Relaxed structures: Pnma GeSe(100) on Fm-3m PbTe(100)

5 cells of GeSe(100) on 4 of PbTe(100), with [001] along [011]; the film is strained by +0.7% and −2.8% in the plane and +0.5% along its normal. The learned potential PET-MAD placed the film on the substrate, for up to three pairs of terminations. DFT then relaxed up to 6 Å on each side of the interface, with the rest of the substrate held and the rest of the film rigid, and the same atoms of each slab alone.

The interface (50 Ge, 28 Pb, 50 Se and 28 Te atoms), relaxed in r2SCAN+rVV10:
156
Lattice="4.6017 0 0 0 18.4067 0 0 0 61.44" pbc="T T F"
Te 2.296 2.303 6.94
Te 2.296 6.905 6.94
Te 2.296 11.506 6.94
Te 2.296 16.108 6.94
Pb 4.596 0.011 7.09
Pb 4.596 4.613 7.09
Pb 4.596 9.214 7.09
Pb 4.596 13.816 7.09
Pb 2.304 2.302 10.062
Pb 2.304 6.903 10.062
Pb 2.304 11.505 10.062
Pb 2.304 16.107 10.062
Te 0 4.597 10.162
Te 0 9.199 10.162
Te 0 13.801 10.162
Te 0 18.402 10.162
Pb 0 0 13.455
Te 2.301 2.301 13.455
Pb 0 4.602 13.455
Te 2.301 6.902 13.455
Pb 0 9.203 13.455
Te 2.301 11.504 13.455
Pb 0 13.805 13.455
Te 2.301 16.106 13.455
Te 0 0 16.709
Pb 2.301 2.301 16.709
Te 0 4.602 16.709
Pb 2.301 6.902 16.709
Te 0 9.203 16.709
Pb 2.301 11.504 16.709
Te 0 13.805 16.709
Pb 2.301 16.106 16.709
Pb 0 0 19.963
Te 2.301 2.301 19.963
Pb 0 4.602 19.963
Te 2.301 6.902 19.963
Pb 0 9.203 19.963
Te 2.301 11.504 19.963
Pb 0 13.805 19.963
Te 2.301 16.106 19.963
Pb 2.284 2.297 23.295
Te 4.581 4.599 23.305
Pb 2.289 6.894 23.283
Te 4.577 9.201 23.278
Pb 2.295 11.499 23.259
Te 4.577 13.799 23.276
Pb 2.29 16.105 23.281
Te 4.58 18.4 23.304
Pb 0.019 -0.001 26.425
Te 2.273 2.296 26.405
Pb 0.022 4.595 26.428
Te 2.269 6.899 26.406
Pb 4.585 9.197 26.389
Te 2.261 11.5 26.394
Pb 4.582 13.803 26.386
Te 2.268 16.101 26.406
Ge 1.797 7.846 29.649
Ge 1.799 11.536 29.624
Ge 1.8 15.228 29.65
Ge 1.816 0.493 29.663
Ge 1.817 4.175 29.66
Se 3.545 9.692 29.798
Se 3.546 13.38 29.794
Se 3.542 2.335 29.899
Se 3.545 6.015 29.876
Se 3.547 17.06 29.873
Se 1.241 0.491 32.144
Se 1.239 4.174 32.139
Se 1.251 7.862 32.177
Se 1.257 11.538 32.188
Se 1.252 15.213 32.181
Ge 4.128 9.71 32.341
Ge 4.128 13.366 32.34
Ge 4.112 2.332 32.401
Ge 4.121 6.032 32.388
Ge 4.122 17.042 32.388
Ge 3.012 0.498 35.161
Ge 3.012 4.179 35.161
Ge 3.012 7.861 35.161
Ge 3.012 11.542 35.161
Ge 3.012 15.224 35.161
Se 1.292 2.332 35.431
Se 1.292 6.013 35.431
Se 1.292 9.694 35.431
Se 1.292 13.376 35.431
Se 1.292 17.057 35.431
Se 3.592 0.491 37.671
Se 3.592 4.172 37.671
Se 3.592 7.853 37.671
Se 3.592 11.535 37.671
Se 3.592 15.216 37.671
Ge 0.709 2.337 37.942
Ge 0.709 6.018 37.942
Ge 0.709 9.7 37.942
Ge 0.709 13.381 37.942
Ge 0.709 17.062 37.942
Ge 1.788 0.483 40.642
Ge 1.788 4.165 40.642
Ge 1.788 7.846 40.642
Ge 1.788 11.527 40.642
Ge 1.788 15.209 40.642
Se 3.506 2.331 40.913
Se 3.506 6.013 40.913
Se 3.506 9.694 40.913
Se 3.506 13.375 40.913
Se 3.506 17.057 40.913
Se 1.204 0.491 43.15
Se 1.204 4.172 43.15
Se 1.204 7.854 43.15
Se 1.204 11.535 43.15
Se 1.204 15.216 43.15
Ge 4.087 2.324 43.42
Ge 4.087 6.005 43.42
Ge 4.087 9.687 43.42
Ge 4.087 13.368 43.42
Ge 4.087 17.049 43.42
Ge 3.012 0.498 46.123
Ge 3.012 4.179 46.123
Ge 3.012 7.861 46.123
Ge 3.012 11.542 46.123
Ge 3.012 15.224 46.123
Se 1.292 2.332 46.394
Se 1.292 6.013 46.394
Se 1.292 9.694 46.394
Se 1.292 13.376 46.394
Se 1.292 17.057 46.394
Se 3.592 0.491 48.633
Se 3.592 4.172 48.633
Se 3.592 7.853 48.633
Se 3.592 11.535 48.633
Se 3.592 15.216 48.633
Ge 0.709 2.337 48.904
Ge 0.709 6.018 48.904
Ge 0.709 9.7 48.904
Ge 0.709 13.381 48.904
Ge 0.709 17.062 48.904
Ge 1.795 0.498 51.736
Ge 1.795 4.179 51.736
Ge 1.795 7.861 51.736
Ge 1.795 11.542 51.736
Ge 1.795 15.223 51.736
Se 3.527 2.337 51.956
Se 3.527 6.019 51.956
Se 3.527 9.7 51.956
Se 3.527 13.381 51.956
Se 3.527 17.063 51.956
Se 1.213 0.495 54.221
Se 1.213 4.176 54.221
Se 1.213 7.858 54.221
Se 1.213 11.539 54.221
Se 1.213 15.22 54.221
Ge 4.083 2.335 54.44
Ge 4.083 6.017 54.44
Ge 4.083 9.698 54.44
Ge 4.083 13.379 54.44
Ge 4.083 17.061 54.44

The slab of Fm-3m PbTe(100) alone (28 Pb and 28 Te atoms), relaxed in r2SCAN+rVV10:
56
Lattice="4.6017 0 0 0 18.4067 0 0 0 33.6" pbc="T T F"
Te 2.296 2.303 7.033
Te 2.296 6.905 7.033
Te 2.296 11.506 7.033
Te 2.296 16.108 7.033
Pb 4.596 0.011 7.183
Pb 4.596 4.613 7.183
Pb 4.596 9.214 7.183
Pb 4.596 13.816 7.183
Pb 2.304 2.302 10.155
Pb 2.304 6.903 10.155
Pb 2.304 11.505 10.155
Pb 2.304 16.107 10.155
Te 0 4.597 10.254
Te 0 9.199 10.254
Te 0 13.801 10.254
Te 0 18.402 10.254
Pb 0 0 13.547
Te 2.301 2.301 13.547
Pb 0 4.602 13.547
Te 2.301 6.902 13.547
Pb 0 9.203 13.547
Te 2.301 11.504 13.547
Pb 0 13.805 13.547
Te 2.301 16.106 13.547
Te 0 0 16.801
Pb 2.301 2.301 16.801
Te 0 4.602 16.801
Pb 2.301 6.902 16.801
Te 0 9.203 16.801
Pb 2.301 11.504 16.801
Te 0 13.805 16.801
Pb 2.301 16.106 16.801
Pb 0 0 20.055
Te 2.301 2.301 20.055
Pb 0 4.602 20.055
Te 2.301 6.902 20.055
Pb 0 9.203 20.055
Te 2.301 11.504 20.055
Pb 0 13.805 20.055
Te 2.301 16.106 20.055
Te 4.596 4.589 23.345
Te 4.596 9.191 23.345
Te 4.596 13.792 23.345
Te 4.596 18.394 23.345
Pb 2.299 2.291 23.44
Pb 2.299 6.892 23.44
Pb 2.299 11.494 23.44
Pb 2.299 16.096 23.44
Pb 4.597 4.585 26.415
Pb 4.597 9.187 26.415
Pb 4.597 13.789 26.415
Pb 4.597 18.39 26.415
Te 2.297 2.286 26.567
Te 2.297 6.888 26.567
Te 2.297 11.489 26.567
Te 2.297 16.091 26.567

The strained slab of Pnma GeSe(100) alone (50 Ge and 50 Se atoms), relaxed in r2SCAN+rVV10:
100
Lattice="4.6017 0 0 0 18.4067 0 0 0 38.4" pbc="T T F"
Ge 1.769 0.502 6.824
Ge 1.77 4.183 6.826
Ge 1.77 7.864 6.826
Ge 1.769 11.548 6.825
Ge 1.771 15.226 6.826
Se 3.497 2.342 7.032
Se 3.498 6.023 7.032
Se 3.496 9.706 7.033
Se 3.499 13.387 7.031
Se 3.498 17.068 7.031
Se 1.208 0.501 9.301
Se 1.207 4.182 9.302
Se 1.206 7.863 9.302
Se 1.208 11.545 9.302
Se 1.207 15.226 9.301
Ge 4.079 2.341 9.527
Ge 4.079 6.022 9.526
Ge 4.079 9.705 9.527
Ge 4.079 13.385 9.525
Ge 4.081 17.067 9.525
Ge 2.998 0.5 12.329
Ge 2.998 4.182 12.329
Ge 2.998 7.863 12.329
Ge 2.998 11.544 12.329
Ge 2.998 15.226 12.329
Se 1.278 2.334 12.599
Se 1.278 6.015 12.599
Se 1.278 9.697 12.599
Se 1.278 13.378 12.599
Se 1.278 17.059 12.599
Se 3.579 0.493 14.838
Se 3.579 4.174 14.838
Se 3.579 7.856 14.838
Se 3.579 11.537 14.838
Se 3.579 15.218 14.838
Ge 0.695 2.339 15.11
Ge 0.695 6.021 15.11
Ge 0.695 9.702 15.11
Ge 0.695 13.383 15.11
Ge 0.695 17.065 15.11
Ge 1.774 0.485 17.809
Ge 1.774 4.167 17.809
Ge 1.774 7.848 17.809
Ge 1.774 11.53 17.809
Ge 1.774 15.211 17.809
Se 3.493 2.333 18.08
Se 3.493 6.015 18.08
Se 3.493 9.696 18.08
Se 3.493 13.378 18.08
Se 3.493 17.059 18.08
Se 1.19 0.493 20.317
Se 1.19 4.175 20.317
Se 1.19 7.856 20.317
Se 1.19 11.537 20.317
Se 1.19 15.219 20.317
Ge 4.073 2.326 20.588
Ge 4.073 6.008 20.588
Ge 4.073 9.689 20.588
Ge 4.073 13.37 20.588
Ge 4.073 17.052 20.588
Ge 2.998 0.5 23.291
Ge 2.998 4.182 23.291
Ge 2.998 7.863 23.291
Ge 2.998 11.544 23.291
Ge 2.998 15.226 23.291
Se 1.278 2.334 23.561
Se 1.278 6.015 23.561
Se 1.278 9.697 23.561
Se 1.278 13.378 23.561
Se 1.278 17.059 23.561
Se 3.579 0.493 25.801
Se 3.579 4.174 25.801
Se 3.579 7.856 25.801
Se 3.579 11.537 25.801
Se 3.579 15.218 25.801
Ge 0.695 2.339 26.072
Ge 0.695 6.021 26.072
Ge 0.695 9.702 26.072
Ge 0.695 13.383 26.072
Ge 0.695 17.065 26.072
Ge 1.781 0.5 28.904
Ge 1.781 4.182 28.904
Ge 1.781 7.863 28.904
Ge 1.781 11.544 28.904
Ge 1.781 15.226 28.904
Se 3.513 2.34 29.124
Se 3.513 6.021 29.124
Se 3.513 9.702 29.124
Se 3.513 13.384 29.124
Se 3.513 17.065 29.124
Se 1.199 0.497 31.389
Se 1.199 4.179 31.389
Se 1.199 7.86 31.389
Se 1.199 11.541 31.389
Se 1.199 15.223 31.389
Ge 4.069 2.338 31.607
Ge 4.069 6.019 31.607
Ge 4.069 9.7 31.607
Ge 4.069 13.382 31.607
Ge 4.069 17.063 31.607
